Relaxed crystal structures

Li6VCl8 (Fm-3m), relaxed in PBE:
{"group": "Fm-3m", "cell": {"a": 10.329}, "sites": [["Li", "24d", 0, 0.25, 0.25], ["V", "4a", 0, 0, 0], ["Cl", "8c", 0.25, 0.25, 0.25], ["Cl", "24e", 0.2403, 0, 0]]}

VCl3 (R-3), relaxed in PBE:
{"group": "R-3", "cell": {"a": 6.248, "c": 20.078}, "sites": [["V", "6c", 0, 0, 0.1667], ["Cl", "18f", 0.3334, 0.2883, 0.0989]]}

Li9VAs4 (Cmm2), relaxed in PBE:
{"group": "Cmm2", "cell": {"a": 8.566, "b": 8.504, "c": 6.191}, "sites": [["V", "2a", 0, 0, 0], ["As", "4d", 0.2409, 0, 0.2263], ["As", "4e", 0, 0.2384, 0.7469], ["Li", "2a", 0, 0, 0.471], ["Li", "2b", 0, 0.5, 0.0107], ["Li", "2b", 0, 0.5, 0.4476], ["Li", "4c", 0.25, 0.25, 0.0062], ["Li", "4c", 0.25, 0.25, 0.4549], ["Li", "4d", 0.2596, 0, 0.7296]]}

Li2CrCl4 (C2/m), relaxed in PBE:
{"group": "C2/m", "cell": {"a": 7.56, "b": 10.069, "c": 3.778, "beta": 94.82}, "sites": [["Cr", "2a", 0, 0, 0], ["Li", "4f", 0.25, 0.25, 0.5], ["Cl", "4g", 0, 0.238, 0], ["Cl", "4i", 0.2391, 0, 0.4522]]}

VCl3 (Fddd), relaxed in PBE:
{"group": "Fddd", "origin": 2, "cell": {"a": 7.429, "b": 10.243, "c": 21.521}, "sites": [["V", "16g", 0.125, 0.125, 0.7093], ["Cl", "16e", 0.8342, 0.125, 0.125], ["Cl", "32h", 0.6296, 0.3567, 0.0305]]}

CrVCl6 (R-3), relaxed in PBE:
{"group": "R-3", "cell": {"a": 6.058, "c": 16.247}, "sites": [["V", "3a", 0, 0, 0], ["Cr", "3b", 0, 0, 0.5], ["Cl", "18f", 0.3127, 0.3324, 0.0839]]}

MnVCl6 (Fdd2), relaxed in PBE:
{"group": "Fdd2", "cell": {"a": 7.488, "b": 10.431, "c": 21.148}, "sites": [["V", "8a", 0, 0, 0.0843], ["Mn", "8a", 0, 0, 0.9131], ["Cl", "16b", 0.2081, -0.0064, -0.0045], ["Cl", "16b", 1.0218, 0.2283, 0.0866], ["Cl", "16b", 0.988, 0.2526, 0.9013]]}

LiCrVCl6 (Fdd2), relaxed in PBE:
{"group": "Fdd2", "cell": {"a": 7.291, "b": 10.309, "c": 21.534}, "sites": [["V", "8a", 0, 0, 0.0833], ["Cr", "8a", 0, 0, 0.9154], ["Li", "8a", 0, 0, 0.2459], ["Cl", "16b", 0.2231, -0.0065, 0.9986], ["Cl", "16b", 0.011, 0.2354, 0.0882], ["Cl", "16b", -0.0099, 0.2333, 0.9126]]}

LiCrVCl6 (P-31c), relaxed in PBE:
{"group": "P-31c", "cell": {"a": 6.108, "c": 11.109}, "sites": [["Cr", "2b", 0, 0, 0], ["Li", "2c", "1/3", "2/3", 0.25], ["V", "2d", "2/3", "1/3", 0.25], ["Cl", "12i", 0.337, 0.0098, 0.1245]]}

LiCrVCl6 (Pnn2), relaxed in PBE:
{"group": "Pnn2", "cell": {"a": 5.849, "b": 6.202, "c": 10.506}, "sites": [["V", "2a", 0, 0, 0], ["Cr", "2b", 0, 0.5, 0.1808], ["Li", "2b", 0, 0.5, 0.8295], ["Cl", "4c", 0.2212, 0.3292, 0.0141], ["Cl", "4c", 0.2264, 0.8188, 0.168], ["Cl", "4c", 0.2519, 0.8373, 0.8416]]}
